Relaxed surfaces of IrPd3Ni4 (P4/mmm)

Miller indices refer to the conventional cell with roughly a = 5.4 Å, c = 3.5 Å. A slab's termination, or an adsorbate's site, needn't be the most stable one. Unless it was free, the lattice is the bulk crystal's, which may come from another functional.

A (201) slab (5 Ir, 20 Ni and 15 Pd atoms, net moment 29.2 μB), relaxed in r2SCAN:
40
Lattice="5.3778 0 0 0 8.9186 0 0 0 22.9712" pbc="T T F"
Pd 2.689 2.837 7.149
Ni 1.288 0.611 7.233
Ni 4.09 0.611 7.233
Pd 0 7.313 7.178
Pd 2.689 7.333 7.168
Ir 0 2.827 7.277
Ni 1.285 4.998 7.269
Ni 4.092 4.998 7.269
Ni 1.32 3.483 9.287
Ni 4.058 3.483 9.287
Ir 0 5.714 9.335
Pd 2.689 5.699 9.344
Ni 1.322 7.896 9.345
Ni 4.056 7.896 9.345
Pd 0 1.222 9.381
Pd 2.689 1.234 9.357
Ni 1.311 6.308 11.439
Ni 4.067 6.308 11.439
Ni 1.311 1.801 11.533
Ni 4.067 1.801 11.533
Pd 0 4.055 11.486
Pd 2.689 4.055 11.486
Ir 0 8.514 11.486
Pd 2.689 8.514 11.486
Ni 1.322 0.213 13.626
Ni 4.056 0.213 13.626
Ir 0 2.395 13.636
Pd 2.689 2.41 13.627
Pd 0 6.887 13.59
Pd 2.689 6.875 13.614
Ni 1.32 4.626 13.685
Ni 4.058 4.626 13.685
Ni 1.285 3.111 15.702
Ni 4.092 3.111 15.702
Ir 0 5.282 15.694
Ni 1.288 7.498 15.739
Ni 4.09 7.498 15.739
Pd 0 0.796 15.794
Pd 2.689 0.776 15.803
Pd 2.689 5.272 15.822

A (100) slab (2 Ir, 8 Ni and 6 Pd atoms, net moment 11.6 μB), relaxed in r2SCAN with the first 8 atoms held:
16
Lattice="3.5574 0 0 0 5.3778 0 0 0 23.6867" pbc="T T F"
Ni 1.779 1.3 9.76
Ni 1.779 4.078 9.76
Pd 0 0 11.149
Pd 0 2.689 11.149
Ni 1.779 1.3 12.538
Ni 1.779 4.078 12.538
Ir 0 0 13.838
Pd 0 2.689 13.838
Ni 1.779 1.258 7.319
Ni 1.779 4.12 7.319
Ir 0 0 8.399
Pd 0 2.689 8.423
Ni 1.779 1.32 15.144
Ni 1.779 4.058 15.144
Pd 0 0 16.485
Pd 0 2.689 16.511

A (110) slab (3 Ir, 12 Ni and 9 Pd atoms, net moment 17.5 μB), relaxed in r2SCAN with the first 8 atoms held:
24
Lattice="3.5574 0 0 0 7.6053 0 0 0 23.8896" pbc="T T F"
Pd 0 0 10.963
Ni 1.779 1.964 10.963
Ir 0 3.803 10.963
Ni 1.779 5.641 10.963
Ni 1.779 3.803 12.801
Ni 1.779 0 12.927
Pd 0 1.901 12.864
Pd 0 5.704 12.864
Pd 0 3.803 7.076
Ir 0 0 7.223
Ni 1.779 1.767 7.243
Ni 1.779 5.838 7.243
Ni 1.779 0 8.987
Pd 0 1.937 9.071
Ni 1.779 3.803 9.058
Pd 0 5.668 9.071
Ir 0 0 14.774
Ni 1.779 1.845 14.789
Pd 0 3.803 14.78
Ni 1.779 5.76 14.789
Ni 1.779 0 16.456
Ni 1.779 3.803 16.537
Pd 0 1.908 16.704
Pd 0 5.698 16.704

A (101) slab (8 Ir, 32 Ni and 24 Pd atoms, net moment 46.6 μB), relaxed in r2SCAN:
64
Lattice="5.3778 0 0 0 12.8959 0 0 0 26.188" pbc="T T F"
Pd 0 11.072 7.265
Pd 2.689 11.275 7.411
Ni 1.191 0.33 8.021
Ni 4.187 0.33 8.021
Ni 1.321 6.532 8.126
Ni 4.057 6.532 8.126
Ir 0 8.604 8.521
Pd 2.689 8.657 8.459
Pd 2.689 2.262 8.824
Ir 0 2.365 9.101
Ni 1.4 4.397 9.277
Ni 3.977 4.397 9.277
Ni 1.236 10.641 9.398
Ni 4.142 10.641 9.398
Pd 2.689 12.703 10.067
Pd 0 6.357 10.239
Pd 0 12.771 10.232
Pd 2.689 6.425 10.338
Ni 1.259 8.544 10.671
Ni 4.118 8.544 10.671
Ni 1.417 1.833 11.082
Ni 3.961 1.833 11.082
Ir 0 3.921 11.428
Pd 2.689 3.982 11.551
Pd 2.689 10.48 11.561
Ir 0 10.539 11.712
Ni 1.398 12.539 12.408
Ni 3.979 12.539 12.408
Ni 1.238 5.922 12.486
Ni 4.14 5.922 12.486
Pd 2.689 8.028 12.801
Pd 0 8.129 12.973
Pd 0 1.684 13.215
Pd 2.689 1.786 13.387
Ni 1.238 3.891 13.702
Ni 4.14 3.891 13.702
Ni 1.398 10.17 13.78
Ni 3.979 10.17 13.78
Ir 0 12.171 14.476
Pd 2.689 5.831 14.637
Pd 2.689 12.229 14.627
Ir 0 5.892 14.76
Ni 1.417 7.98 15.106
Ni 3.961 7.98 15.106
Ni 1.259 1.269 15.517
Ni 4.118 1.269 15.517
Pd 2.689 3.389 15.85
Pd 0 3.456 15.949
Pd 0 9.938 15.956
Pd 2.689 10.006 16.121
Ni 1.236 12.069 16.79
Ni 4.142 12.069 16.79
Ni 1.4 5.417 16.911
Ni 3.977 5.417 16.911
Ir 0 7.448 17.087
Pd 2.689 7.552 17.364
Ir 0 1.21 17.667
Pd 2.689 1.156 17.729
Ni 1.321 3.282 18.062
Ni 4.057 3.282 18.062
Ni 1.191 9.484 18.168
Ni 4.187 9.484 18.168
Pd 2.689 11.434 18.777
Pd 0 11.638 18.923
